Relaxed structures: Pm-3m TiTc(110) on Fm-3m MgO(100)

2 cells of TiTc(110) on 3 of MgO(100), with [001] along [011]; the film is strained by +1.6% and −4.2% in the plane and +1.1% along its normal. The learned potential PET-MAD placed the film on the substrate, for up to three pairs of terminations. DFT then relaxed up to 6 Å on each side of the interface, with the rest of the substrate held and the rest of the film rigid, and the same atoms of each slab alone.

The interface (27 Mg, 27 O, 12 Tc and 12 Ti atoms), relaxed in r2SCAN+rVV10:
78
Lattice="2.9591 0 0 0 8.8772 0 0 0 44.8" pbc="T T F"
Mg 2.956 0 7.216
O 1.477 1.479 7.2
Mg 2.956 2.959 7.216
O 1.477 4.438 7.2
Mg 2.956 5.918 7.216
O 1.477 7.397 7.2
O 2.956 -0.001 9.323
Mg 1.477 1.479 9.304
O 2.956 2.958 9.323
Mg 1.477 4.439 9.304
O 2.956 5.918 9.323
Mg 1.477 7.397 9.304
Mg 2.957 0 11.399
O 1.478 1.479 11.416
Mg 2.957 2.959 11.399
O 1.478 4.438 11.416
Mg 2.957 5.918 11.399
O 1.478 7.397 11.416
O 0 0 13.499
Mg 1.48 1.48 13.499
O 0 2.959 13.499
Mg 1.48 4.439 13.499
O 0 5.918 13.499
Mg 1.48 7.398 13.499
Mg 0 0 15.591
O 1.48 1.48 15.591
Mg 0 2.959 15.591
O 1.48 4.439 15.591
Mg 0 5.918 15.591
O 1.48 7.398 15.591
O 0 0 17.683
Mg 1.48 1.48 17.683
O 0 2.959 17.683
Mg 1.48 4.439 17.683
O 0 5.918 17.683
Mg 1.48 7.398 17.683
Mg 0 0.005 19.786
O 1.48 1.48 19.788
Mg 0 2.954 19.785
O 1.479 4.428 19.78
Mg 2.959 5.918 19.779
O 1.479 7.409 19.78
O 2.958 5.918 21.84
O 0 0.029 21.913
Mg 1.48 1.48 21.897
O 0 2.93 21.912
Mg 1.479 4.447 21.875
Mg 1.479 7.39 21.875
O 1.477 4.461 23.92
O 1.477 7.375 23.921
Mg 2.958 3.019 24.021
Mg 0 5.918 23.97
Mg 2.958 8.818 24.022
O 1.485 1.481 24.203
Ti 1.503 1.484 26.402
Tc 0.037 3.675 26.82
Tc 0.037 8.175 26.822
Ti 1.514 5.925 26.958
Tc 0.03 1.486 28.869
Ti 1.51 3.627 28.933
Ti 1.511 8.223 28.933
Tc 0.033 5.925 28.964
Tc 0.031 3.697 31.123
Ti 1.51 5.925 31.144
Tc 0.03 8.153 31.123
Ti 1.51 1.486 31.157
Tc 0.032 1.486 33.325
Ti 1.511 3.705 33.317
Tc 0.032 5.925 33.325
Ti 1.511 8.144 33.317
Ti 1.515 1.485 35.488
Tc 0.035 3.705 35.517
Ti 1.515 5.924 35.488
Tc 0.035 8.143 35.517
Ti 1.515 3.7 37.613
Ti 1.515 8.138 37.613
Tc 0.034 1.483 37.67
Tc 0.034 5.922 37.67

The strained slab of Pm-3m TiTc(110) alone (12 Tc and 12 Ti atoms), relaxed in r2SCAN+rVV10:
24
Lattice="2.9591 0 0 0 8.8772 0 0 0 24" pbc="T T F"
Tc 0.018 3.712 6.538
Tc 0.018 8.15 6.538
Ti 1.498 1.492 6.608
Ti 1.498 5.93 6.608
Tc 0.018 1.492 8.7
Ti 1.498 3.712 8.726
Tc 0.018 5.931 8.7
Ti 1.498 8.15 8.726
Ti 1.498 1.492 10.927
Tc 0.018 3.712 10.901
Ti 1.498 5.931 10.927
Tc 0.018 8.15 10.901
Tc 0.019 1.493 13.099
Ti 1.498 3.712 13.09
Tc 0.019 5.931 13.099
Ti 1.498 8.15 13.09
Ti 1.502 1.491 15.262
Tc 0.022 3.711 15.29
Ti 1.502 5.93 15.262
Tc 0.022 8.15 15.29
Tc 0.021 1.49 17.444
Ti 1.503 3.706 17.387
Tc 0.021 5.928 17.444
Ti 1.503 8.145 17.387
